Relaxed structures: P4/nmm PrOCl(001) on Fm-3m CaSe(100)

1 cell of PrOCl(001) on 1 of CaSe(100), with [010] along [011]; the film is strained by +2.9% and +2.9% in the plane and −3.2% along its normal. The learned potential PET-MAD placed the film on the substrate, for up to three pairs of terminations. DFT then relaxed up to 6 Å on each side of the interface, with the rest of the substrate held and the rest of the film rigid, and the same atoms of each slab alone.

The interface (7 Ca, 6 Cl, 6 O, 6 Pr and 7 Se atoms), relaxed in r2SCAN+rVV10:
32
Lattice="4.1864 0 0 0 4.1864 0 0 0 51.84" pbc="T T F"
Se 2.094 2.092 6.585
Ca 0.001 4.185 6.697
Ca 2.094 2.093 9.55
Se 4.185 4.186 9.591
Ca 0 0 12.529
Se 2.093 2.093 12.529
Se 0 0 15.489
Ca 2.093 2.093 15.489
Ca 0 0 18.449
Se 2.093 2.093 18.449
Se 0 0.003 21.386
Ca 2.094 2.097 21.441
Ca 0 0.005 24.285
Se 2.094 2.099 24.467
Cl 0.001 0.009 26.97
Pr 2.094 2.103 28.166
O 2.094 0.01 29.322
O 0 2.103 29.322
Pr 0.001 0.01 30.468
Cl 2.092 2.102 31.77
Cl 4.185 0.011 33.486
Pr 2.091 2.103 34.785
O 2.091 0.009 35.923
O 4.184 2.103 35.921
Pr 4.185 0.01 37.058
Cl 2.092 2.102 38.358
Cl 4.185 0.011 40.075
Pr 2.089 2.103 41.427
O 2.093 0.011 42.588
O 0.001 2.103 42.586
Pr 4.182 0.01 43.757
Cl 2.087 2.105 45.144

The strained slab of P4/nmm PrOCl(001) alone (6 Cl, 6 O and 6 Pr atoms), relaxed in r2SCAN+rVV10:
18
Lattice="4.1864 0 0 0 4.1864 0 0 0 32" pbc="T T F"
Cl 4.183 0.011 6.88
Pr 2.087 2.103 8.26
O 2.087 0.01 9.402
O 4.18 2.103 9.402
Pr 4.18 0.01 10.54
Cl 2.086 2.104 11.847
Cl 4.179 0.012 13.563
Pr 2.085 2.104 14.862
O 2.085 0.011 16
O 4.178 2.104 15.998
Pr 4.178 0.011 17.135
Cl 2.086 2.104 18.436
Cl 4.179 0.012 20.152
Pr 2.083 2.104 21.504
O 2.087 0.012 22.665
O 4.181 2.105 22.663
Pr 4.176 0.011 23.834
Cl 2.081 2.107 25.221
